Relaxed structures: Fd-3m Mg2GeO4(111) on R-3m RbLuO2(0001)

2 cells of Mg2GeO4(111) on 6 of RbLuO2(0001), with [1-10] along [1-100]; the film is strained by +0.3% and +0.3% in the plane and −0.1% along its normal. The learned potential PET-MAD placed the film on the substrate, for up to three pairs of terminations. DFT then relaxed up to 6 Å on each side of the interface, with the rest of the substrate held and the rest of the film rigid, and the same atoms of each slab alone.

The interface (16 Ge, 18 Lu, 32 Mg, 100 O and 18 Rb atoms), relaxed in r2SCAN+rVV10:
184
Lattice="-5.0497 -2.9154 0 5.0497 -8.7463 0 0 0 53.76" pbc="T T F"
Rb 1.591 -8.802 6.677
Rb -0.092 -5.886 6.677
Rb -1.775 -2.971 6.677
O 0.036 -9.696 8.637
O 3.313 -9.748 8.557
O -1.648 -6.78 8.637
O 1.63 -6.832 8.557
O -3.331 -3.865 8.637
O -0.053 -3.917 8.557
Lu 3.375 -7.768 9.637
Lu 1.692 -4.853 9.637
Lu 0.008 -1.937 9.637
Lu 1.668 -10.697 9.741
Lu -0.016 -7.782 9.741
Lu -1.699 -4.866 9.741
O 3.34 -5.846 10.829
O 1.657 -2.93 10.829
O -0.026 -0.015 10.829
O 1.698 -8.737 10.865
O 0.015 -5.821 10.865
O -1.668 -2.906 10.865
Rb 0 -9.718 12.915
Rb -1.683 -6.803 12.915
Rb 1.683 -6.803 12.915
Rb -3.366 -3.887 12.915
Rb 0 -3.887 12.915
Rb -1.683 -0.972 12.915
O 0 -7.774 15.026
O 3.366 -7.774 15.026
O -1.683 -4.859 15.026
O 1.683 -4.859 15.026
O -3.366 -1.944 15.026
O 0 -1.944 15.026
Lu 1.683 -8.746 16.137
Lu 0 -5.831 16.137
Lu 3.366 -5.831 16.137
Lu -1.683 -2.915 16.137
Lu 1.683 -2.915 16.137
Lu 0 0 16.137
O 0 -9.718 17.248
O -1.683 -6.803 17.248
O 1.683 -6.803 17.248
O -3.366 -3.887 17.248
O 0 -3.887 17.248
O -1.683 -0.972 17.248
Rb 0 -7.774 19.359
Rb 3.366 -7.774 19.359
Rb -1.683 -4.859 19.359
Rb 1.683 -4.859 19.359
Rb -3.366 -1.944 19.359
Rb 0 -1.944 19.359
O -1.672 -8.753 21.439
O -3.367 -5.81 21.43
O 0.005 -5.828 21.415
O -1.7 -2.916 21.443
O 0.006 -11.647 21.472
O 1.663 -8.749 21.452
Lu -1.671 -6.793 22.511
Lu -0.02 -9.725 22.64
Lu 3.367 -9.715 22.567
Lu 1.676 -6.781 22.593
Lu -3.384 -3.886 22.637
Lu 0.01 -3.891 22.581
O -0.011 -7.757 23.643
O 3.32 -7.788 23.622
O -1.679 -4.86 23.619
O 1.706 -4.833 23.569
O -0.025 -1.967 23.609
O 1.715 -10.66 23.674
Rb 1.686 -8.648 25.648
Rb -1.968 -6.757 25.718
Rb -1.515 -2.984 25.699
O -1.151 -4.532 28.118
O 2.248 -10.318 28.26
O 2.277 -4.55 28.289
Mg 0.521 -4.529 29.14
Mg -1.953 -5.942 29.212
Mg -1.945 -3.119 29.206
Mg 0.639 -10.361 29.317
Mg 3.064 -8.965 29.351
Mg 3.042 -5.907 29.358
O 3.932 -7.441 30.393
O 1.36 -6.015 30.439
O -3.667 -3.114 30.421
O 1.368 -3.034 30.385
O -1.084 -1.628 30.435
O 1.377 -8.861 30.466
O -1.086 -7.428 30.456
O -1.132 -4.522 30.599
Ge 0.547 -7.425 31.11
Ge 0.567 -1.633 31.077
Mg 2.199 -4.478 31.616
Mg -2.787 -1.662 31.644
Ge 3.922 -7.442 32.236
Ge -1.129 -4.531 32.323
O 0.558 -10.36 32.823
O 3.083 -8.905 32.816
O 3.08 -5.984 32.811
O 0.559 -7.442 32.885
O -1.982 -6.001 32.879
O 0.569 -4.525 32.885
O -1.976 -3.057 32.892
O 0.56 -1.613 32.858
Mg 1.399 -8.899 34.047
Mg -1.126 -7.444 34.047
Mg 1.399 -5.985 34.047
Mg -3.651 -3.069 34.047
Mg 1.399 -3.068 34.047
Mg -1.126 -1.613 34.047
O 2.234 -10.361 35.224
O -0.286 -8.892 35.237
O 4.753 -8.902 35.233
O 2.257 -7.449 35.227
O -0.297 -5.987 35.233
O -2.793 -4.533 35.227
O 2.234 -4.53 35.224
O -0.287 -3.061 35.237
Ge 3.929 -7.44 35.828
Ge -1.121 -4.524 35.828
Mg 0.557 -7.442 36.418
Mg 0.557 -1.612 36.418
Ge 2.235 -10.361 37.009
Ge 2.235 -4.53 37.009
O 1.413 -8.898 37.604
O -1.142 -7.436 37.609
O 3.93 -7.439 37.612
O 1.401 -5.993 37.6
O -1.12 -4.524 37.612
O -3.649 -3.078 37.6
O 1.413 -3.067 37.604
O -1.142 -1.605 37.609
Mg -0.285 -8.9 38.789
Mg 4.766 -8.899 38.79
Mg 2.241 -7.444 38.789
Mg -0.284 -5.984 38.79
Mg -2.809 -4.528 38.789
Mg -0.285 -3.069 38.789
O 0.574 -10.364 39.969
O 3.08 -8.892 39.979
O 0.551 -7.445 39.967
O -1.97 -5.976 39.979
O 3.07 -5.987 39.975
O 0.574 -4.533 39.969
O -1.98 -3.072 39.975
O 0.551 -1.614 39.967
Ge 2.246 -10.355 40.57
Ge 2.246 -4.524 40.57
Mg 3.923 -7.442 41.161
Mg -1.126 -4.527 41.161
Ge 0.552 -7.446 41.751
Ge 0.552 -1.615 41.751
O -0.255 -5.974 42.31
O -2.821 -4.487 42.306
O 2.277 -4.518 42.318
O -0.321 -3.037 42.306
O -0.294 -0.171 42.338
O 2.182 -10.357 42.395
O -0.254 -8.906 42.407
O 2.215 -7.477 42.376
Mg 3.129 -8.967 43.505
Mg -1.916 -5.963 43.476
Mg 0.601 -4.419 43.455
Mg 0.47 -10.466 43.614
Mg 3.05 -5.961 43.565
Mg -2.039 -3.088 43.574
O 1.522 -2.979 44.543
O 3.811 -7.476 44.64
O -1.062 -4.478 44.582
O -1.197 -7.391 44.716
O 1.363 -5.755 44.697
O -1.179 -1.688 44.773
O -3.769 -3.062 44.919
Ge 0.544 -1.761 45.362
Ge 0.301 -6.918 45.495
O 1.376 -8.325 45.66
Mg 2.262 -4.47 46.071
Ge 3.065 -7.643 46.302
Ge -0.907 -4.3 46.363
Mg -2.498 -1.886 46.434
O 0.413 -3.088 46.703
O -0.413 -5.957 46.838
O 2.815 -6.112 46.995
O 3.554 -9.077 47.086
O -2.34 -3.721 47.067

The strained slab of Fd-3m Mg2GeO4(111) alone (16 Ge, 32 Mg and 64 O atoms), relaxed in r2SCAN+rVV10:
112
Lattice="-5.0497 -2.9154 0 5.0497 -8.7463 0 0 0 32" pbc="T T F"
O -1.138 -4.498 6.508
O 2.186 -10.255 6.723
O 2.294 -4.61 6.68
Mg -1.96 -5.942 7.442
Mg 0.525 -4.505 7.439
Mg -1.952 -3.089 7.48
Mg 0.666 -10.331 7.811
Mg 3.012 -8.978 7.811
Mg 3.009 -5.85 7.833
O 3.919 -7.427 8.695
O 1.374 -3.019 8.734
O -3.675 -3.104 8.824
O -1.077 -1.605 8.824
O 1.362 -8.828 8.917
O -1.089 -7.404 8.871
O 1.353 -5.992 8.872
O -1.142 -4.493 8.989
Ge 0.527 -7.383 9.534
Ge 0.578 -1.64 9.455
Mg 2.178 -4.412 9.99
Mg -2.754 -1.699 10.037
Ge 3.922 -7.432 10.602
Ge -1.128 -4.519 10.697
O 0.549 -10.353 11.181
O 3.09 -8.888 11.176
O 3.088 -5.985 11.169
O 0.56 -1.605 11.241
O 0.557 -7.43 11.304
O -1.981 -5.989 11.275
O 0.571 -4.511 11.28
O -1.975 -3.045 11.3
Mg 1.399 -8.888 12.434
Mg -1.126 -7.432 12.433
Mg 1.399 -5.973 12.433
Mg -3.651 -3.057 12.433
Mg 1.399 -3.057 12.434
Mg -1.126 -1.601 12.433
O 2.234 -10.349 13.61
O -0.286 -8.88 13.623
O 4.753 -8.891 13.619
O 2.257 -7.437 13.613
O -0.297 -5.975 13.619
O -2.793 -4.521 13.613
O 2.234 -4.518 13.61
O -0.286 -3.049 13.623
Ge 3.929 -7.428 14.214
Ge -1.121 -4.513 14.214
Mg 0.557 -7.431 14.804
Mg 0.557 -1.6 14.804
Ge 2.235 -10.349 15.395
Ge 2.235 -4.519 15.395
O 1.413 -8.886 15.99
O -1.142 -7.424 15.995
O 3.93 -7.427 15.998
O 1.401 -5.982 15.986
O -1.119 -4.512 15.998
O -3.649 -3.066 15.986
O 1.413 -3.055 15.99
O -1.142 -1.593 15.995
Mg -0.285 -8.888 17.175
Mg 4.766 -8.888 17.176
Mg 2.241 -7.432 17.175
Mg -0.284 -5.972 17.176
Mg -2.809 -4.516 17.175
Mg -0.285 -3.057 17.175
O 0.574 -10.352 18.355
O 3.08 -8.88 18.365
O 0.551 -7.434 18.353
O -1.97 -5.965 18.365
O 3.07 -5.975 18.361
O 0.574 -4.521 18.355
O -1.98 -3.06 18.361
O 0.551 -1.603 18.353
Ge 2.246 -10.344 18.956
Ge 2.246 -4.513 18.956
Mg 3.923 -7.431 19.547
Mg -1.126 -4.515 19.547
Ge 0.552 -7.434 20.137
Ge 0.552 -1.603 20.137
O 4.755 -8.905 20.724
O -0.255 -5.962 20.696
O -2.821 -4.475 20.692
O 2.277 -4.507 20.704
O -0.321 -3.026 20.692
O 2.182 -10.345 20.781
O -0.254 -8.895 20.793
O 2.215 -7.466 20.762
Mg 0.601 -4.407 21.841
Mg 3.129 -8.956 21.89
Mg -1.916 -5.951 21.862
Mg 0.47 -10.455 22
Mg 3.05 -5.95 21.951
Mg -2.039 -3.076 21.96
O 1.522 -2.967 22.929
O 3.811 -7.464 23.026
O -1.062 -4.466 22.968
O -1.197 -7.38 23.102
O 1.363 -5.743 23.082
O -1.179 -1.676 23.159
O -3.769 -3.05 23.305
Ge 0.544 -1.749 23.748
Ge 0.301 -6.907 23.881
O 1.376 -8.313 24.046
Mg 2.262 -4.459 24.457
Ge 3.065 -7.632 24.688
Ge -0.907 -4.288 24.749
Mg -2.498 -1.874 24.82
O 0.413 -3.076 25.089
O -0.413 -5.945 25.224
O 2.815 -6.101 25.381
O 3.554 -9.065 25.472
O -2.34 -3.709 25.453

The interface (16 Ge, 18 Lu, 32 Mg, 100 O and 18 Rb atoms), relaxed in r2SCAN+rVV10:
184
Lattice="-5.0497 -2.9154 0 5.0497 -8.7463 0 0 0 51.84" pbc="T T F"
Rb 1.591 -8.802 6.553
Rb -0.092 -5.886 6.553
Rb -1.775 -2.971 6.553
O 3.313 -9.748 8.433
O 1.63 -6.832 8.433
O -0.053 -3.917 8.433
O 0.036 -9.696 8.513
O -1.648 -6.78 8.513
O -3.331 -3.865 8.513
Lu 3.375 -7.768 9.513
Lu 1.692 -4.853 9.513
Lu 0.008 -1.937 9.513
Lu 1.668 -10.697 9.617
Lu -0.016 -7.782 9.617
Lu -1.699 -4.866 9.617
O 1.698 -8.737 10.741
O 0.015 -5.821 10.741
O 3.34 -5.846 10.705
O -1.668 -2.906 10.741
O 1.657 -2.93 10.705
O -0.026 -0.015 10.705
Rb 0 -9.718 12.791
Rb -1.683 -6.803 12.791
Rb 1.683 -6.803 12.791
Rb -3.366 -3.887 12.791
Rb 0 -3.887 12.791
Rb -1.683 -0.972 12.791
O 0 -7.774 14.902
O 3.366 -7.774 14.902
O -1.683 -4.859 14.902
O 1.683 -4.859 14.902
O -3.366 -1.944 14.902
O 0 -1.944 14.902
Lu 1.683 -8.746 16.013
Lu 0 -5.831 16.013
Lu 3.366 -5.831 16.013
Lu -1.683 -2.915 16.013
Lu 1.683 -2.915 16.013
Lu 0 0 16.013
O 0 -9.718 17.124
O -1.683 -6.803 17.124
O 1.683 -6.803 17.124
O -3.366 -3.887 17.124
O 0 -3.887 17.124
O -1.683 -0.972 17.124
Rb 0 -7.774 19.235
Rb 3.366 -7.774 19.235
Rb -1.683 -4.859 19.235
Rb 1.683 -4.859 19.235
Rb -3.366 -1.944 19.235
Rb 0 -1.944 19.235
O -3.331 -5.842 21.247
O 0.063 -5.863 21.311
O -1.633 -2.848 21.309
O 4.998 -8.682 21.395
O 3.404 -5.925 21.429
O 1.735 -8.718 21.499
Lu -3.319 -3.891 22.333
Lu 0.029 -3.849 22.429
Lu 0.079 -9.699 22.465
Lu -1.691 -6.796 22.494
Lu 1.619 -6.724 22.473
Lu -1.598 -1.014 22.628
O -1.656 -4.84 23.422
O -3.303 -2.027 23.44
O -0.014 -7.697 23.543
O 1.697 -4.828 23.49
O 0.107 -1.974 23.479
O 3.531 -7.976 24.405
Rb 1.092 -9.192 25.295
Rb -3.299 -3.964 25.445
Rb 0.098 -5.41 25.519
Mg 3.564 -7.911 26.445
Mg -1.557 -7.699 26.996
Mg -1.062 -2.032 27.342
O -0.637 -9.328 27.487
O 1.853 -7.993 27.596
O -3.082 -2.02 27.615
O 1.773 -5.031 27.709
O -0.909 -3.849 27.726
O 1.177 -2.262 27.701
O 4.371 -9.041 27.859
O -0.684 -6.418 27.936
Ge 1.03 -9.405 28.282
Ge 0.741 -3.789 28.407
Mg -2.709 -3.873 28.674
Mg 2.401 -6.554 28.866
Ge -0.835 -6.488 29.638
Ge -0.754 -0.507 29.616
O 0.886 -9.391 30.055
O -1.684 -7.976 30.127
O -1.727 -5.026 30.146
O -4.112 -3.521 30.131
O -1.566 -2.022 30.052
O 3.371 -7.852 30.155
O 0.863 -6.494 30.191
O 0.839 -3.643 30.173
Mg -0.814 -9.369 31.307
Mg 1.717 -7.919 31.34
Mg -3.356 -5.015 31.325
Mg 1.713 -5.039 31.341
Mg -0.841 -3.563 31.282
Mg -3.276 -2.089 31.266
O 0.023 -10.867 32.503
O 2.545 -9.386 32.513
O 0.034 -7.924 32.509
O -2.505 -6.47 32.513
O 2.556 -6.472 32.5
O 0.023 -5.036 32.503
O -2.493 -3.557 32.5
O 0.034 -2.094 32.509
Ge -0.821 -6.48 33.104
Ge -0.821 -0.649 33.104
Mg 0.868 -9.391 33.694
Mg 0.868 -3.561 33.694
Ge 2.556 -6.474 34.285
Ge -2.494 -3.558 34.285
O -0.809 -9.398 34.876
O 1.711 -7.917 34.885
O -0.822 -6.48 34.888
O -3.338 -5.002 34.885
O 1.7 -5.029 34.88
O -0.809 -3.567 34.876
O -3.349 -2.114 34.88
O -0.822 -0.649 34.888
Mg 0.027 -10.85 36.065
Mg 2.551 -9.391 36.065
Mg 0.025 -7.934 36.066
Mg -2.499 -6.476 36.065
Mg 0.027 -5.019 36.065
Mg 0.025 -2.103 36.066
O 0.873 -9.388 37.243
O -1.66 -7.951 37.245
O 0.873 -3.557 37.243
O -1.66 -2.12 37.245
O 3.401 -7.924 37.251
O 0.861 -6.47 37.255
O -1.649 -5.009 37.251
O -4.188 -3.555 37.255
Ge 2.546 -6.48 37.846
Ge -2.504 -3.564 37.846
Mg -0.815 -6.476 38.437
Mg -0.816 -0.645 38.437
Ge 0.873 -9.389 39.027
Ge 0.873 -3.558 39.027
O 0.028 -10.832 39.627
O 2.557 -9.398 39.618
O 0.017 -7.945 39.622
O -2.493 -6.483 39.618
O 2.545 -6.48 39.63
O 0.028 -5.002 39.627
O -2.505 -3.565 39.63
O 0.017 -2.114 39.622
Mg -1.695 -7.962 40.843
Mg 3.396 -7.926 40.844
Mg 0.844 -6.476 40.803
Mg -1.654 -5.008 40.792
Mg -4.159 -3.539 40.818
Mg -1.643 -2.112 40.853
O -3.3 -4.968 41.916
O -0.854 -9.398 42.049
O 1.692 -7.913 41.964
O -0.896 -6.522 42.035
O 1.666 -5.068 41.988
O -0.821 -3.581 41.978
O -3.309 -2.098 42.019
O -0.766 -0.635 42.036
Ge 0.86 -9.386 42.465
Ge 0.893 -3.518 42.463
Mg 2.234 -6.578 43.379
Mg -2.404 -3.782 43.366
Ge -1.033 -6.581 43.818
Ge -0.656 -0.644 43.828
O 1.124 -3.307 44.139
O 0.909 -9.252 44.235
O -1.422 -2.1 44.427
O -1.869 -7.985 44.491
O 3.452 -8.029 44.508
O 0.615 -6.532 44.524
O -1.473 -5.038 44.541
O -4.091 -3.364 44.486
Mg -0.746 -9.347 45.036
Mg -3.135 -1.83 45.025
Mg 0.356 -4.685 45.056

The strained slab of Fd-3m Mg2GeO4(111) alone (16 Ge, 32 Mg and 64 O atoms), relaxed in r2SCAN+rVV10:
112
Lattice="-5.0497 -2.9154 0 5.0497 -8.7463 0 0 0 32" pbc="T T F"
Mg 3.778 -7.871 7.045
Mg -1.997 -6.351 7.01
Mg -1.522 -2.064 7.069
O -3.48 -5.217 7.524
O 1.845 -4.854 7.52
O -0.639 -9.173 7.622
O 1.973 -7.947 7.567
O -0.918 -3.737 7.556
O -3.333 -1.997 7.551
O -0.608 -0.658 7.829
O -0.418 -6.387 7.921
Ge 1.002 -9.249 8.24
Ge 0.716 -3.716 8.24
Mg 2.47 -6.279 8.711
Mg -2.716 -3.791 8.672
Ge -0.712 -6.471 9.601
Ge -0.759 -0.64 9.605
O 0.955 -9.35 10.028
O 3.463 -7.896 10.034
O 0.837 -3.606 10.02
O -1.627 -2.122 10.008
O -1.622 -7.923 10.091
O 0.985 -6.461 10.143
O -1.673 -5.025 10.067
O -4.116 -3.577 10.095
Mg -0.762 -9.371 11.219
Mg -0.805 -3.578 11.222
Mg -3.281 -2.101 11.225
Mg 1.79 -7.914 11.25
Mg -3.298 -5.029 11.261
Mg 1.769 -5.017 11.274
O 0.069 -10.866 12.435
O 2.591 -9.385 12.445
O 0.08 -7.923 12.441
O -2.459 -6.469 12.445
O 2.602 -6.471 12.432
O 0.069 -5.035 12.435
O -2.447 -3.556 12.432
O 0.08 -2.092 12.441
Ge -0.774 -6.479 13.036
Ge -0.774 -0.648 13.036
Mg 0.914 -9.39 13.626
Mg 0.914 -3.559 13.626
Ge 2.602 -6.472 14.217
Ge -2.447 -3.557 14.217
O -0.763 -9.397 14.808
O 1.757 -7.916 14.817
O -0.776 -6.479 14.82
O -3.292 -5 14.817
O 1.747 -5.028 14.812
O -0.763 -3.566 14.808
O -3.303 -2.113 14.812
O -0.776 -0.648 14.82
Mg 0.073 -10.849 15.997
Mg 2.597 -9.39 15.997
Mg 0.071 -7.933 15.998
Mg -2.453 -6.475 15.997
Mg 0.073 -5.018 15.997
Mg 0.071 -2.102 15.998
O 0.919 -9.387 17.175
O -1.614 -7.95 17.177
O 3.447 -7.923 17.183
O 0.907 -6.469 17.187
O -1.603 -5.008 17.183
O -4.142 -3.554 17.187
O 0.919 -3.556 17.175
O -1.614 -2.119 17.177
Ge 2.592 -6.479 17.778
Ge -2.458 -3.563 17.778
Mg -0.769 -6.475 18.369
Mg -0.769 -0.644 18.369
Ge 0.919 -9.388 18.959
Ge 0.919 -3.557 18.959
O 2.603 -9.397 19.55
O -2.446 -6.481 19.55
O 0.074 -10.831 19.559
O 0.063 -7.944 19.554
O 2.591 -6.479 19.562
O 0.074 -5 19.559
O -2.459 -3.564 19.562
O 0.063 -2.113 19.554
Mg 0.891 -6.475 20.735
Mg -1.608 -5.006 20.724
Mg -1.649 -7.96 20.775
Mg 3.442 -7.925 20.776
Mg -4.113 -3.538 20.75
Mg -1.597 -2.111 20.785
O -3.254 -4.967 21.848
O 1.738 -7.912 21.896
O 1.712 -5.067 21.92
O -0.775 -3.58 21.91
O -0.808 -9.397 21.981
O -0.85 -6.521 21.967
O -3.263 -2.097 21.951
O -0.72 -0.634 21.968
Ge 0.906 -9.385 22.397
Ge 0.939 -3.517 22.395
Mg 2.28 -6.577 23.311
Mg -2.358 -3.781 23.298
Ge -0.987 -6.58 23.75
Ge -0.61 -0.643 23.76
O 1.17 -3.306 24.071
O 0.955 -9.251 24.168
O -1.823 -7.984 24.424
O 3.498 -8.027 24.44
O -4.045 -3.363 24.419
O -1.376 -2.099 24.359
O 0.661 -6.531 24.456
O -1.427 -5.037 24.473
Mg -0.7 -9.346 24.968
Mg 0.402 -4.684 24.989
Mg -3.089 -1.829 24.957

The strained slab of Fd-3m Mg2GeO4(111) alone (16 Ge, 32 Mg and 64 O atoms), relaxed in r2SCAN+rVV10:
112
Lattice="-5.0497 -2.9154 0 5.0497 -8.7463 0 0 0 33.6" pbc="T T F"
O 3.341 -9.005 7.299
O 0.952 -7.086 7.417
O 0.314 -2.464 7.435
O -1.447 -5.334 7.618
O -1.73 -8.166 7.69
Mg 1.568 -8.826 7.963
Ge -0.581 -6.822 8.092
Ge -0.852 -1.458 8.141
Mg 1.407 -3.731 8.386
O -2.358 -2.525 8.774
Ge -1.785 -4.196 8.968
Ge 3.094 -6.429 9.091
O -0.19 -9.524 9.523
O 2.292 -7.958 9.677
O -0.229 -3.885 9.733
O -2.91 -5.268 9.787
O -0.39 -0.877 9.81
O -0.438 -6.692 9.873
O 2.108 -5.174 9.853
Mg 0.396 -11.002 10.818
Mg 3.025 -9.46 10.93
Mg 0.527 -8.104 10.868
Mg 0.464 -2.323 10.896
Mg -2.091 -6.675 11
Mg 0.485 -5.239 10.966
O 1.335 -9.587 12.048
O -3.73 -3.697 12.044
O -1.183 -8.145 12.112
O 3.863 -8.084 12.107
O 1.326 -6.69 12.136
O -1.225 -5.197 12.138
O 1.289 -3.743 12.126
O -1.252 -2.281 12.063
Ge 3.001 -6.65 12.707
Ge -2.067 -3.737 12.687
Mg -0.364 -6.663 13.284
Mg -0.364 -0.833 13.284
Ge 1.315 -9.582 13.874
Ge 1.315 -3.751 13.874
O 0.481 -11.045 14.465
O 2.987 -9.572 14.474
O 0.492 -8.119 14.469
O -2.062 -6.657 14.474
O 3.01 -6.66 14.477
O 0.481 -5.214 14.465
O -2.04 -3.744 14.477
O 0.492 -2.288 14.469
Mg -1.205 -8.121 15.654
Mg 3.845 -8.12 15.655
Mg 1.32 -6.665 15.654
Mg -1.204 -5.205 15.655
Mg -3.729 -3.749 15.654
Mg -1.205 -2.29 15.654
O -0.347 -9.585 16.834
O 2.16 -8.113 16.845
O -0.369 -6.666 16.832
O -2.89 -5.197 16.845
O 2.149 -5.208 16.84
O -0.347 -3.754 16.834
O -2.901 -2.293 16.84
O -0.369 -0.836 16.832
Ge 1.325 -9.576 17.435
Ge 1.325 -3.745 17.435
Mg 3.003 -6.663 18.026
Mg -2.047 -3.748 18.026
Ge -0.368 -6.667 18.616
Ge -0.368 -0.836 18.616
O 1.326 -9.575 19.219
O -1.203 -8.13 19.207
O 3.859 -8.119 19.211
O 1.304 -6.657 19.217
O -1.191 -5.204 19.211
O -3.746 -3.741 19.217
O 1.326 -3.744 19.219
O -1.203 -2.299 19.207
Mg -0.363 -9.58 20.397
Mg 2.161 -8.121 20.397
Mg -2.888 -5.206 20.397
Mg 2.162 -5.205 20.397
Mg -0.363 -3.749 20.397
Mg -2.888 -2.29 20.397
O 0.485 -8.133 21.53
O -2.058 -6.666 21.55
O -2.047 -3.749 21.53
O 3.011 -9.572 21.648
O 3.001 -6.658 21.591
O 0.492 -5.19 21.554
O 0.471 -11.036 21.653
O 0.472 -2.279 21.661
Ge -0.36 -6.658 22.134
Ge -0.362 -0.831 22.224
Mg 1.267 -9.482 22.792
Mg 1.382 -3.844 22.836
Ge -2.015 -3.801 23.3
Ge 2.982 -6.62 23.379
O -0.343 -6.682 23.846
O -2.85 -2.354 23.913
O -0.411 -9.567 24.005
O 2.179 -8.071 24.005
O -2.84 -5.193 23.961
O -0.396 -3.781 23.954
O 2.184 -5.238 24.093
O -0.359 -0.835 24.141
Mg 0.549 -10.947 25.013
Mg 2.892 -9.593 25.01
Mg 0.547 -2.412 24.989
Mg 0.46 -8.084 25.329
Mg -2.025 -6.674 25.379
Mg 0.461 -5.236 25.361
O 1.372 -9.662 26.105
O 1.26 -3.657 26.141
O -0.357 -6.681 26.303
